Relaxed surfaces of Y12Ni6Sn (Im-3)

Miller indices refer to the conventional cell with roughly a = 9.6 Å. A slab's termination, or an adsorbate's site, needn't be the most stable one. Unless it was free, the lattice is the bulk crystal's, which may come from another functional.

A (111) slab (18 Ni, 3 Sn and 36 Y atoms), relaxed in RPBE:
57
Lattice="13.9376 0 0 6.9688 12.0703 0 0 0 22.3849" pbc="T T F"
Ni 8.028 0.964 7.839
Ni 3.789 4.636 7.839
Ni 9.089 6.471 7.839
Y 10.676 0.415 8.035
Y 1.99 2.616 8.035
Y 8.24 9.038 8.035
Y 15.078 6.078 8.204
Y 11.662 8.044 8.204
Y 15.073 10.019 8.204
Y 5.583 2.426 8.328
Y 9.045 3.622 8.328
Y 6.278 6.023 8.328
Sn 0 0 8.633
Ni 11.012 5.412 9.001
Ni 17.683 6.831 9.001
Ni 13.118 11.898 9.001
Y 12.65 3.166 9.258
Y 18.808 9.372 9.258
Y 10.354 11.602 9.258
Ni 14.853 4.391 10.257
Ni 10.314 9.082 10.257
Ni 16.646 10.668 10.257
Y 8.232 0.884 10.537
Y 3.618 4.499 10.537
Y 9.056 6.687 10.537
Y 12.666 6.29 11.022
Y 16.095 7.824 11.022
Y 13.052 10.027 11.022
Sn 6.969 4.023 11.192
Y 11.78 0.223 11.363
Y 1.272 1.757 11.363
Y 7.855 10.09 11.363
Y 4.881 1.359 11.848
Y 10.32 3.548 11.848
Y 5.705 7.163 11.848
Ni 13.022 3.656 12.128
Ni 18.198 9.449 12.128
Ni 10.593 11.035 12.128
Y 15.225 4.881 13.127
Y 10.552 8.515 13.127
Y 16.036 10.745 13.127
Ni 10.193 1.216 13.384
Ni 2.926 2.635 13.384
Ni 7.788 8.219 13.384
Sn 13.938 8.047 13.752
Y 7.659 2.024 14.057
Y 4.892 4.425 14.057
Y 8.355 5.621 14.057
Y 2.276 0.003 14.181
Y 12.797 1.969 14.181
Y 5.834 10.098 14.181
Y 11.947 5.43 14.35
Y 17.199 7.631 14.35
Y 12.667 11.079 14.35
Ni 4.849 1.576 14.546
Ni 10.148 3.411 14.546
Ni 5.909 7.083 14.546

A (111) slab with H added as an adsorbate (1 H, 18 Ni, 3 Sn and 36 Y atoms), relaxed in RPBE with the first 32 atoms held:
58
Lattice="13.9376 0 0 6.9688 12.0703 0 0 0 22.3849" pbc="T T F"
Ni 8.028 0.964 6.589
Ni 3.789 4.636 6.589
Ni 9.089 6.471 6.589
Y 10.676 0.415 6.785
Y 1.99 2.616 6.785
Y 8.24 9.038 6.785
Y 15.078 6.078 6.954
Y 11.662 8.044 6.954
Y 15.073 10.019 6.954
Y 5.583 2.426 7.078
Y 9.045 3.622 7.078
Y 6.278 6.023 7.078
Sn 0 0 7.383
Ni 11.012 5.412 7.751
Ni 17.683 6.831 7.751
Ni 13.118 11.898 7.751
Y 12.65 3.166 8.008
Y 18.808 9.372 8.008
Y 10.354 11.602 8.008
Ni 14.853 4.391 9.007
Ni 10.314 9.082 9.007
Ni 16.646 10.668 9.007
Y 8.232 0.884 9.287
Y 3.618 4.499 9.287
Y 9.056 6.687 9.287
Y 12.666 6.29 9.772
Y 16.095 7.824 9.772
Y 13.052 10.027 9.772
Sn 6.969 4.023 9.942
Y 11.78 0.223 10.113
Y 1.272 1.757 10.113
Y 7.855 10.09 10.113
Y 4.868 1.355 10.6
Y 10.33 3.539 10.6
Y 5.708 7.177 10.6
Ni 13.02 3.648 10.898
Ni 18.206 9.452 10.898
Ni 10.587 11.041 10.898
Y 15.226 4.877 11.876
Y 10.548 8.517 11.876
Y 16.039 10.747 11.876
Ni 10.228 1.199 12.157
Ni 2.893 2.613 12.157
Ni 7.785 8.258 12.157
Sn 13.938 8.047 12.499
Y 7.665 2.017 12.801
Y 4.883 4.424 12.801
Y 8.359 5.629 12.801
Y 12.866 1.868 12.962
Y 19.824 10.208 12.962
Y 9.123 12.064 12.962
Y 11.952 5.403 13.093
Y 17.22 7.649 13.093
Y 12.641 11.088 13.093
Ni 4.824 1.574 13.285
Ni 10.162 3.39 13.285
Ni 5.92 7.106 13.285
H 0 0 13.899

A (111) slab with H added as an adsorbate (1 H, 18 Ni, 3 Sn and 36 Y atoms), relaxed in RPBE with the first 32 atoms held:
58
Lattice="13.9376 0 0 6.9688 12.0703 0 0 0 22.3849" pbc="T T F"
Ni 8.028 0.964 6.589
Ni 3.789 4.636 6.589
Ni 9.089 6.471 6.589
Y 10.676 0.415 6.785
Y 1.99 2.616 6.785
Y 8.24 9.038 6.785
Y 15.078 6.078 6.954
Y 11.662 8.044 6.954
Y 15.073 10.019 6.954
Y 5.583 2.426 7.078
Y 9.045 3.622 7.078
Y 6.278 6.023 7.078
Sn 0 0 7.383
Ni 11.012 5.412 7.751
Ni 17.683 6.831 7.751
Ni 13.118 11.898 7.751
Y 12.65 3.166 8.008
Y 18.808 9.372 8.008
Y 10.354 11.602 8.008
Ni 14.853 4.391 9.007
Ni 10.314 9.082 9.007
Ni 16.646 10.668 9.007
Y 8.232 0.884 9.287
Y 3.618 4.499 9.287
Y 9.056 6.687 9.287
Y 12.666 6.29 9.772
Y 16.095 7.824 9.772
Y 13.052 10.027 9.772
Sn 6.969 4.023 9.942
Y 11.78 0.223 10.113
Y 1.272 1.757 10.113
Y 7.855 10.09 10.113
Y 4.878 1.356 10.584
Y 10.324 3.546 10.584
Y 5.704 7.168 10.584
Ni 13.025 3.661 10.882
Ni 18.192 9.45 10.882
Ni 10.595 11.03 10.882
Y 15.232 4.877 11.878
Y 10.546 8.511 11.878
Y 16.035 10.752 11.878
Ni 10.211 1.211 12.131
Ni 2.912 2.622 12.131
Ni 7.783 8.237 12.131
Sn 13.938 8.047 12.489
Y 7.638 2.071 12.808
Y 4.944 4.42 12.808
Y 8.325 5.579 12.808
Y 12.829 1.966 12.933
Y 19.758 10.127 12.933
Y 9.225 12.048 12.933
Y 11.953 5.429 13.096
Y 17.197 7.637 13.096
Y 12.662 11.075 13.096
Ni 4.775 1.517 13.265
Ni 10.237 3.377 13.265
Ni 5.895 7.177 13.265
H 6.969 4.023 13.64

A (111) slab with O added as an adsorbate (18 Ni, 1 O, 3 Sn and 36 Y atoms), relaxed in RPBE with the first 32 atoms held:
58
Lattice="13.9376 0 0 6.9688 12.0703 0 0 0 22.3849" pbc="T T F"
Ni 8.028 0.964 6.589
Ni 3.789 4.636 6.589
Ni 9.089 6.471 6.589
Y 10.676 0.415 6.785
Y 1.99 2.616 6.785
Y 8.24 9.038 6.785
Y 15.078 6.078 6.954
Y 11.662 8.044 6.954
Y 15.073 10.019 6.954
Y 5.583 2.426 7.078
Y 9.045 3.622 7.078
Y 6.278 6.023 7.078
Sn 0 0 7.383
Ni 11.012 5.412 7.751
Ni 17.683 6.831 7.751
Ni 13.118 11.898 7.751
Y 12.65 3.166 8.008
Y 18.808 9.372 8.008
Y 10.354 11.602 8.008
Ni 14.853 4.391 9.007
Ni 10.314 9.082 9.007
Ni 16.646 10.668 9.007
Y 8.232 0.884 9.287
Y 3.618 4.499 9.287
Y 9.056 6.687 9.287
Y 12.666 6.29 9.772
Y 16.095 7.824 9.772
Y 13.052 10.027 9.772
Sn 6.969 4.023 9.942
Y 11.78 0.223 10.113
Y 1.272 1.757 10.113
Y 7.855 10.09 10.113
Y 4.879 1.347 10.59
Y 10.332 3.551 10.59
Y 5.696 7.172 10.591
Ni 13.019 3.62 10.926
Ni 18.231 9.465 10.926
Ni 10.563 11.056 10.926
Y 15.227 4.868 11.878
Y 10.539 8.52 11.878
Y 16.046 10.754 11.878
Ni 10.205 1.218 12.123
Ni 2.921 2.624 12.123
Ni 7.781 8.229 12.123
Sn 13.938 8.047 12.5
Y 7.659 2.016 12.798
Y 4.885 4.429 12.797
Y 8.362 5.625 12.797
Y 2.08 0.047 13.076
Y 12.857 1.778 13.076
Y 11.955 5.394 13.092
Y 17.226 7.657 13.092
Y 5.969 10.245 13.076
Y 12.631 11.09 13.092
Ni 4.827 1.585 13.275
Ni 10.151 3.388 13.276
Ni 5.928 7.098 13.276
O 0 0 13.822

A (111) slab with O added as an adsorbate (18 Ni, 1 O, 3 Sn and 36 Y atoms), relaxed in RPBE with the first 32 atoms held:
58
Lattice="13.9376 0 0 6.9688 12.0703 0 0 0 22.3849" pbc="T T F"
Ni 8.028 0.964 6.589
Ni 3.789 4.636 6.589
Ni 9.089 6.471 6.589
Y 10.676 0.415 6.785
Y 1.99 2.616 6.785
Y 8.24 9.038 6.785
Y 15.078 6.078 6.954
Y 11.662 8.044 6.954
Y 15.073 10.019 6.954
Y 5.583 2.426 7.078
Y 9.045 3.622 7.078
Y 6.278 6.023 7.078
Sn 0 0 7.383
Ni 11.012 5.412 7.751
Ni 17.683 6.831 7.751
Ni 13.118 11.898 7.751
Y 12.65 3.166 8.008
Y 18.808 9.372 8.008
Y 10.354 11.602 8.008
Ni 14.853 4.391 9.007
Ni 10.314 9.082 9.007
Ni 16.646 10.668 9.007
Y 8.232 0.884 9.287
Y 3.618 4.499 9.287
Y 9.056 6.687 9.287
Y 12.666 6.29 9.772
Y 16.095 7.824 9.772
Y 13.052 10.027 9.772
Sn 6.969 4.023 9.942
Y 11.78 0.223 10.113
Y 1.272 1.757 10.113
Y 7.855 10.09 10.113
Y 4.879 1.357 10.602
Y 10.323 3.547 10.602
Y 5.704 7.167 10.602
Ni 13.033 3.662 10.867
Ni 18.187 9.456 10.867
Ni 10.593 11.022 10.867
Y 15.239 4.881 11.87
Y 10.545 8.503 11.87
Y 16.029 10.757 11.87
Ni 10.245 1.204 12.157
Ni 2.889 2.596 12.157
Ni 7.773 8.27 12.157
Sn 13.938 8.047 12.485
Y 12.871 1.978 12.931
Y 7.611 2.089 12.921
Y 4.973 4.434 12.921
Y 8.323 5.547 12.921
Y 19.727 10.158 12.931
Y 9.215 12.005 12.931
Y 11.984 5.424 13.104
Y 17.186 7.667 13.104
Y 12.642 11.05 13.104
Ni 4.688 1.454 13.284
Ni 10.334 3.333 13.284
Ni 5.884 7.284 13.284
O 6.969 4.023 13.612
